Relaxed structures: Pm-3m Ni3Si(111) on P63/mmc GaS(0001)

4 cells of Ni3Si(111) on 7 of GaS(0001), with [01-1] along [5-4-10]; the film is strained by −3.2% and −3.2% in the plane and +2.1% along its normal. The learned potential PET-MAD placed the film on the substrate, for up to three pairs of terminations. DFT then relaxed up to 6 Å on each side of the interface, with the rest of the substrate held and the rest of the film rigid, and the same atoms of each slab alone.

The interface (42 Ga, 72 Ni, 42 S and 24 Si atoms), relaxed in r2SCAN+rVV10:
180
Lattice="-1.7892 9.2969 0 -7.1568 -6.198 0 0 0 46.08" pbc="T T F"
S -7.157 -4.129 6.717
S -5.368 -1.03 6.717
S -1.789 -1.03 6.717
S -7.157 2.069 6.717
S -3.578 2.069 6.717
S -5.367 5.168 6.717
S -1.789 5.168 6.717
Ga -7.157 -2.063 7.798
Ga -3.579 -2.063 7.798
Ga -5.368 1.036 7.798
Ga -1.789 1.036 7.798
Ga -7.157 4.135 7.798
Ga -3.579 4.135 7.798
Ga -1.789 7.234 7.798
Ga -7.155 -2.067 10.243
Ga -3.576 -2.066 10.243
Ga -5.366 1.032 10.243
Ga -1.787 1.032 10.243
Ga -7.155 4.131 10.243
Ga -3.576 4.131 10.243
Ga -1.787 7.23 10.243
S -7.157 -4.132 11.32
S -5.368 -1.033 11.32
S -1.789 -1.033 11.32
S -7.157 2.066 11.32
S -3.578 2.066 11.32
S -5.368 5.165 11.32
S -1.789 5.165 11.32
S -7.157 -2.066 14.471
S -3.578 -2.066 14.471
S -5.368 1.033 14.471
S -1.789 1.033 14.471
S -7.157 4.132 14.471
S -3.578 4.132 14.471
S -1.789 7.231 14.471
Ga -7.157 -4.132 15.544
Ga -5.368 -1.033 15.544
Ga -1.789 -1.033 15.544
Ga -7.157 2.066 15.544
Ga -3.578 2.066 15.544
Ga -5.368 5.165 15.544
Ga -1.789 5.165 15.544
Ga -7.157 -4.132 17.981
Ga -5.368 -1.033 17.981
Ga -1.789 -1.033 17.981
Ga -7.157 2.066 17.981
Ga -3.578 2.066 17.981
Ga -5.368 5.165 17.981
Ga -1.789 5.165 17.981
S -7.157 -2.066 19.055
S -3.578 -2.066 19.055
S -5.368 1.033 19.055
S -1.789 1.033 19.055
S -7.157 4.132 19.055
S -3.578 4.132 19.055
S -1.789 7.231 19.055
S -7.157 -4.132 22.206
S -5.368 -1.033 22.206
S -1.789 -1.033 22.206
S -7.157 2.066 22.206
S -3.578 2.066 22.206
S -5.368 5.165 22.206
S -1.789 5.165 22.206
Ga -7.166 -2.056 23.261
Ga -3.58 -2.058 23.296
Ga -5.368 1.032 23.262
Ga -1.793 1.021 23.261
Ga -7.142 4.135 23.262
Ga -3.584 4.128 23.295
Ga -1.783 7.228 23.296
Ga -7.197 -2.035 25.683
Ga -5.365 1.032 25.686
Ga -1.791 0.966 25.681
Ga -7.1 4.153 25.685
Ga -3.575 -2.011 25.756
Ga -3.62 4.094 25.757
Ga -1.729 7.202 25.758
S -7.156 -4.137 26.636
S -1.688 -1.068 26.914
S -5.463 -0.997 26.856
S -3.555 1.951 26.858
S -7.067 2.13 26.864
S -1.858 5.096 26.911
S -5.379 5.257 26.911
Ni -5.77 -0.323 29.024
Ni -3.986 1.334 29.03
Ni -6.312 2.054 29.032
Ni -2.594 5.207 29.032
Ni -4.901 5.839 29.034
Ni -3.202 7.523 29.033
Ni -5.328 -2.622 29.313
Ni -7.563 -1.835 29.299
Ni -1.779 0.539 29.295
Ni -8.524 2.823 29.316
Ni -2.216 2.869 29.317
Ni -6.722 4.363 29.298
Si -7.144 -4.142 29.369
Si -3.6 -1.016 29.426
Si -7.997 0.524 29.426
Si -4.469 3.558 29.424
Si -5.356 1.016 31.017
Ni -2.676 -2.106 31.204
Ni -3.99 4.896 31.201
Ni -2.241 6.454 31.205
Ni -6.239 -5.185 31.328
Si -4.459 -3.632 31.283
Ni -6.697 -2.844 31.331
Ni -4.933 -1.283 31.318
Ni -7.124 -0.528 31.294
Si -0.884 -0.537 31.28
Ni -3.129 0.256 31.299
Ni -7.56 1.802 31.324
Ni -1.339 1.786 31.326
Ni -3.574 2.531 31.32
Ni -5.809 3.323 31.295
Si -1.777 4.118 31.284
Ni -5.797 -3.891 33.326
Ni -4.001 -2.344 33.294
Ni -2.223 -0.807 33.289
Ni -4.459 -0.007 33.315
Ni -6.69 0.75 33.317
Ni -0.438 0.752 33.324
Ni -4.919 2.304 33.315
Ni -0.887 3.085 33.326
Ni -3.124 3.87 33.295
Ni -5.344 4.64 33.285
Ni -1.342 5.411 33.286
Ni -1.787 7.72 33.297
Si -6.247 -1.562 33.374
Si -2.677 1.533 33.373
Si -7.143 3.078 33.374
Si -3.566 6.181 33.355
Si -7.146 -4.153 35.355
Ni -5.356 -2.606 35.358
Ni -7.595 -1.829 35.357
Si -3.567 -1.054 35.355
Ni -5.802 -0.28 35.358
Si -8.04 0.496 35.355
Ni -1.778 0.493 35.358
Ni -4.016 1.27 35.357
Ni -6.25 2.042 35.358
Ni -8.489 2.82 35.357
Ni -2.223 2.819 35.358
Si -4.462 3.595 35.355
Ni -6.696 4.369 35.358
Ni -2.672 5.141 35.358
Ni -4.911 5.919 35.357
Ni -3.118 7.468 35.358
Ni -6.251 -5.187 37.37
Si -4.463 -3.635 37.415
Ni -6.702 -2.862 37.368
Ni -2.673 -2.088 37.37
Ni -4.912 -1.315 37.372
Ni -7.146 -0.538 37.37
Si -0.885 -0.536 37.415
Ni -3.124 0.237 37.368
Si -5.358 1.014 37.415
Ni -7.597 1.786 37.368
Ni -1.334 1.784 37.372
Ni -3.567 2.561 37.37
Ni -5.807 3.333 37.372
Si -1.779 4.113 37.415
Ni -4.018 4.885 37.368
Ni -2.229 6.432 37.372
Ni -5.796 -3.889 39.394
Ni -4.017 -2.349 39.398
Si -6.254 -1.567 39.406
Ni -2.218 -0.79 39.394
Ni -4.469 -0.012 39.396
Ni -0.439 0.749 39.398
Ni -6.691 0.759 39.394
Si -2.676 1.532 39.406
Ni -4.912 2.299 39.398
Si -7.149 3.081 39.406
Ni -0.891 3.087 39.396
Ni -3.113 3.858 39.394
Ni -5.364 4.637 39.396
Ni -1.333 5.398 39.398
Si -3.57 6.18 39.406
Ni -1.786 7.736 39.396

The strained slab of Pm-3m Ni3Si(111) alone (72 Ni and 24 Si atoms), relaxed in r2SCAN+rVV10:
96
Lattice="-1.7892 9.2969 0 -7.1568 -6.198 0 0 0 24" pbc="T T F"
Si -7.139 -4.138 6.868
Ni -5.344 -2.593 6.911
Ni -7.594 -1.814 6.913
Si -3.56 -1.039 6.869
Ni -5.794 -0.252 6.923
Si -8.033 0.51 6.869
Ni -1.766 0.505 6.911
Ni -4.016 1.285 6.913
Ni -6.239 2.056 6.911
Ni -8.489 2.835 6.913
Ni -2.215 2.845 6.921
Si -4.455 3.61 6.869
Ni -6.688 4.396 6.922
Ni -2.66 5.153 6.912
Ni -4.91 5.933 6.913
Ni -3.109 7.494 6.922
Ni -6.246 -5.185 8.946
Si -4.457 -3.631 8.914
Ni -6.692 -2.857 8.936
Ni -2.667 -2.085 8.945
Ni -4.906 -1.309 8.944
Ni -7.141 -0.536 8.946
Si -0.879 -0.532 8.914
Ni -3.115 0.243 8.937
Si -5.351 1.018 8.914
Ni -7.587 1.791 8.936
Ni -1.328 1.789 8.943
Ni -3.562 2.564 8.945
Ni -5.801 3.339 8.943
Si -1.773 4.117 8.914
Ni -4.009 4.891 8.938
Ni -2.223 6.438 8.944
Ni -5.798 -3.89 10.97
Ni -4.012 -2.342 10.972
Si -6.248 -1.567 10.982
Ni -2.219 -0.791 10.97
Ni -4.46 -0.014 10.969
Ni -6.692 0.759 10.97
Ni -0.434 0.757 10.973
Si -2.669 1.532 10.982
Ni -4.907 2.306 10.972
Si -7.142 3.082 10.982
Ni -0.882 3.085 10.968
Ni -3.114 3.858 10.97
Ni -5.355 4.634 10.968
Ni -1.329 5.406 10.973
Si -3.564 6.181 10.982
Ni -1.776 7.734 10.968
Si -7.143 -4.151 13.01
Ni -5.353 -2.605 13.013
Ni -7.592 -1.827 13.012
Si -3.564 -1.052 13.01
Ni -5.799 -0.278 13.014
Si -8.037 0.497 13.01
Ni -1.775 0.494 13.013
Ni -4.013 1.272 13.012
Ni -6.247 2.044 13.013
Ni -8.486 2.821 13.012
Ni -2.22 2.821 13.014
Si -4.459 3.596 13.01
Ni -6.693 4.37 13.014
Ni -2.669 5.143 13.013
Ni -4.908 5.92 13.012
Ni -3.115 7.469 13.014
Ni -6.248 -5.185 15.026
Ni -6.699 -2.861 15.024
Ni -2.67 -2.086 15.026
Ni -4.91 -1.314 15.028
Ni -7.143 -0.537 15.026
Ni -3.121 0.238 15.024
Ni -7.594 1.788 15.024
Ni -1.331 1.785 15.028
Ni -3.564 2.562 15.026
Ni -5.804 3.335 15.028
Ni -4.015 4.887 15.024
Ni -2.226 6.434 15.028
Si -4.46 -3.633 15.071
Si -0.882 -0.534 15.071
Si -5.355 1.015 15.071
Si -1.776 4.114 15.071
Ni -5.793 -3.888 17.049
Ni -2.215 -0.789 17.049
Ni -6.688 0.761 17.049
Ni -3.11 3.86 17.049
Ni -4.014 -2.348 17.053
Si -6.251 -1.566 17.061
Ni -4.466 -0.01 17.052
Ni -0.436 0.751 17.053
Si -2.673 1.533 17.061
Ni -4.909 2.3 17.053
Si -7.146 3.083 17.061
Ni -0.888 3.089 17.052
Ni -5.361 4.638 17.052
Ni -1.33 5.399 17.053
Si -3.567 6.182 17.061
Ni -1.783 7.737 17.052
